Relaxed surfaces of Ni7Si (Fm-3m)

Miller indices refer to the conventional cell with roughly a = 7.0 Å. A slab's termination, or an adsorbate's site, needn't be the most stable one. Unless it was free, the lattice is the bulk crystal's, which may come from another functional.

A (111) slab (21 Ni and 3 Si atoms, net moment 11.7 μB), relaxed in r2SCAN with the first 8 atoms held:
24
Lattice="4.9144 0 0 -2.4572 4.256 0 0 0 24.0114" pbc="T T F"
Ni 0 1.419 11.003
Si 2.457 1.419 11.003
Ni -1.229 3.547 11.003
Ni 1.229 3.547 11.003
Ni 1.229 0.709 13.009
Ni 3.686 0.709 13.009
Ni 0 2.837 13.009
Ni 2.457 2.837 13.009
Ni 1.227 0.708 7.006
Ni 3.687 0.708 7.006
Si 0 2.837 7.031
Ni 2.457 2.839 7.006
Ni 0 0 8.975
Ni 2.457 0.005 9.007
Ni 1.233 2.126 9.007
Ni 3.682 2.126 9.007
Si 0 0 15.001
Ni 2.457 0.004 15.012
Ni 1.232 2.126 15.012
Ni 3.683 2.126 15.012
Ni 0 1.409 16.978
Ni 2.457 1.419 17.019
Ni -1.237 3.551 16.978
Ni 1.237 3.551 16.978

A (331) slab (49 Ni and 7 Si atoms, net moment 27.2 μB), relaxed in r2SCAN with the first 24 atoms held:
56
Lattice="4.9144 0 0 2.4572 10.7106 0 0 0 25.9382" pbc="T T F"
Ni 2.457 4.51 10.976
Si 4.914 4.51 10.976
Ni 3.686 9.865 10.976
Ni 6.143 9.865 10.976
Ni 2.457 1.127 11.773
Ni 4.914 1.127 11.773
Ni 3.686 6.483 11.773
Ni 6.143 6.483 11.773
Ni 1.229 3.1 12.571
Ni 3.686 3.1 12.571
Si 2.457 8.456 12.571
Ni 4.914 8.456 12.571
Ni 2.457 5.073 13.368
Ni 4.914 5.073 13.368
Ni 3.686 10.429 13.368
Ni 6.143 10.429 13.368
Si 2.457 1.691 14.165
Ni 4.914 1.691 14.165
Ni 3.686 7.046 14.165
Ni 6.143 7.046 14.165
Ni 1.229 3.664 14.962
Ni 3.686 3.664 14.962
Ni 2.457 9.019 14.962
Ni 4.914 9.019 14.962
Ni 4.914 0.04 7.115
Ni 2.457 0.057 7.176
Ni 1.235 1.997 7.849
Ni 3.679 1.997 7.849
Ni 4.914 3.947 8.63
Ni 2.457 3.961 8.596
Ni 3.684 9.298 8.608
Ni 6.145 9.298 8.608
Si 2.457 0.558 9.427
Ni 4.914 0.564 9.409
Ni 3.689 5.904 9.396
Ni 6.14 5.904 9.396
Ni 4.914 7.866 10.119
Ni 1.232 2.54 10.192
Ni 3.682 2.54 10.192
Ni 2.457 7.88 10.159
Ni 1.228 0.286 15.735
Ni 3.686 0.286 15.735
Ni 2.457 5.651 15.8
Si 4.914 5.675 15.837
Ni 2.457 2.232 16.483
Ni 4.914 2.267 16.582
Ni 3.688 7.628 16.56
Ni 6.141 7.628 16.56
Ni 1.225 4.225 17.334
Ni 3.689 4.225 17.334
Si 2.457 9.58 17.306
Ni 4.914 9.577 17.327
Ni 1.223 0.798 18.104
Ni 3.692 0.798 18.104
Si 2.457 2.724 18.724
Ni 4.914 2.772 18.862

A (110) slab (35 Ni and 5 Si atoms, net moment 19.3 μB), relaxed in r2SCAN with the first 12 atoms held:
40
Lattice="4.9144 0 0 0 6.95 0 0 0 26.2659" pbc="T T F"
Ni 0 0 11.904
Ni 2.457 0 11.904
Si 0 3.475 11.904
Ni 2.457 3.475 11.904
Ni 1.229 1.737 13.133
Ni 3.686 1.737 13.133
Ni 1.229 5.212 13.133
Ni 3.686 5.212 13.133
Ni 0 0 14.362
Si 2.457 0 14.362
Ni 0 3.475 14.362
Ni 2.457 3.475 14.362
Ni 0 0 7.11
Ni 2.457 0 7.172
Ni 1.228 1.74 8.248
Ni 3.686 1.74 8.248
Ni 1.228 5.21 8.248
Ni 3.686 5.21 8.248
Ni 0 3.475 9.424
Ni 2.457 3.475 9.386
Ni 0 0 9.475
Si 2.457 0 9.496
Ni 1.23 1.751 10.683
Ni 3.685 1.751 10.683
Ni 1.23 5.199 10.683
Ni 3.685 5.199 10.683
Ni 1.225 1.748 15.585
Ni 3.689 1.748 15.585
Ni 1.225 5.202 15.585
Ni 3.689 5.202 15.585
Ni 2.457 0 16.74
Ni 0 0 16.858
Si 0 3.475 16.876
Ni 2.457 3.475 16.852
Ni 1.227 1.753 18.031
Ni 3.688 1.753 18.031
Ni 1.227 5.197 18.031
Ni 3.688 5.197 18.031
Si 2.457 0 19.043
Ni 0 0 19.194

A (100) slab (21 Ni and 3 Si atoms, net moment 11.2 μB), relaxed in r2SCAN with the first 8 atoms held:
24
Lattice="4.9144 0 0 0 4.9144 0 0 0 22.6674" pbc="T T F"
Ni 1.229 1.229 10.465
Ni 3.686 1.229 10.465
Ni 1.229 3.686 10.465
Ni 3.686 3.686 10.465
Si 0 0 12.202
Ni 2.457 0 12.202
Ni 0 2.457 12.202
Ni 2.457 2.457 12.202
Ni 1.252 1.252 7.064
Ni 3.662 1.252 7.064
Ni 1.252 3.662 7.064
Ni 3.662 3.662 7.064
Ni 0 0 8.669
Ni 2.457 0 8.728
Ni 0 2.457 8.728
Si 2.457 2.457 8.742
Ni 1.219 1.219 13.942
Ni 3.695 1.219 13.942
Ni 1.219 3.695 13.942
Ni 3.695 3.695 13.942
Ni 0 0 15.641
Si 2.457 2.457 15.572
Ni 2.457 0 15.657
Ni 0 2.457 15.657
